Relaxed crystal structures

CdAlSbTe (R3m), no spin, relaxed in HSE06:
{"group": "R3m", "cell": {"a": 4.47, "c": 44.496}, "sites": [["Cd", "3a", 0, 0, 0], ["Sb", "3a", 0, 0, 0.0628], ["Al", "3a", 0, 0, 0.7477], ["Sb", "3a", 0, 0, 0.8085], ["Al", "3a", 0, 0, 0.4932], ["Te", "3a", 0, 0, 0.553], ["Cd", "3a", 0, 0, 0.2452], ["Te", "3a", 0, 0, 0.3074]]}

CdAlAsTe (R3m), relaxed in HSE06:
{"group": "R3m", "cell": {"a": 4.245, "c": 21.749}, "sites": [["Cd", "3a", 0, 0, 0], ["As", "3a", 0, 0, 0.12], ["Al", "3a", 0, 0, 0.4843], ["Te", "3a", 0, 0, 0.6058]]}

CdGaAsTe (R3m), relaxed in HSE06:
{"group": "R3m", "cell": {"a": 4.249, "c": 21.882}, "sites": [["Cd", "3a", 0, 0, 0], ["As", "3a", 0, 0, 0.1195], ["Ga", "3a", 0, 0, 0.485], ["Te", "3a", 0, 0, 0.6067]]}

CdZnTeS (R3m), relaxed in HSE06:
{"group": "R3m", "cell": {"a": 4.26, "c": 20.74}, "sites": [["Cd", "3a", 0, 0, 0], ["Te", "3a", 0, 0, 0.1365], ["Zn", "3a", 0, 0, 0.5156], ["S", "3a", 0, 0, 0.6284]]}

CdBeTeSe (R3m), relaxed in HSE06:
{"group": "R3m", "cell": {"a": 4.15, "c": 20.513}, "sites": [["Cd", "3a", 0, 0, 0], ["Te", "3a", 0, 0, 0.1365], ["Be", "3a", 0, 0, 0.5074], ["Se", "3a", 0, 0, 0.6146]]}

CdZnTeS (P3m1), relaxed in HSE06:
{"group": "P3m1", "cell": {"a": 4.261, "c": 6.928}, "sites": [["Cd", "1b", "1/3", "2/3", 0], ["Te", "1b", "1/3", "2/3", 0.4095], ["Zn", "1c", "2/3", "1/3", 0.5477], ["S", "1c", "2/3", "1/3", 0.8862]]}

CdAlAsTe (P3m1), relaxed in HSE06:
{"group": "P3m1", "cell": {"a": 4.235, "c": 7.275}, "sites": [["Cd", "1b", "1/3", "2/3", 0], ["As", "1b", "1/3", "2/3", 0.3588], ["Al", "1c", "2/3", "1/3", 0.4522], ["Te", "1c", "2/3", "1/3", 0.8161]]}

CdZnTeS (Pmm2), relaxed in HSE06:
{"group": "Pmm2", "cell": {"a": 4.195, "b": 4.288, "c": 6.019}, "sites": [["Cd", "1a", 0, 0, 0], ["Te", "1c", 0.5, 0, 0.3063], ["Zn", "1d", 0.5, 0.5, 0.56], ["S", "1b", 0, 0.5, 0.7638]]}

CdZnTeS (Cc), relaxed in HSE06:
{"group": "Cc", "cell": {"a": 8.519, "b": 8.52, "c": 7.228, "beta": 124.92}, "sites": [["Cd", "4a", 0.98, 0.1407, 0], ["Zn", "4a", 0.5172, 0.1038, -0.001], ["Te", "4a", 0.1391, 0.1375, 0.7497], ["S", "4a", 0.6135, 0.1119, 0.7492]]}

CdZnTeS (Pca21), relaxed in HSE06:
{"group": "Pca2_1", "cell": {"a": 7.177, "b": 8.723, "c": 6.787}, "sites": [["Zn", "4a", 0.1036, 0.0943, 0], ["S", "4a", 0.0953, 0.093, 0.3537], ["Cd", "4a", 0.0638, 0.6565, 0.9598], ["Te", "4a", 0.0535, 0.647, 0.3731]]}
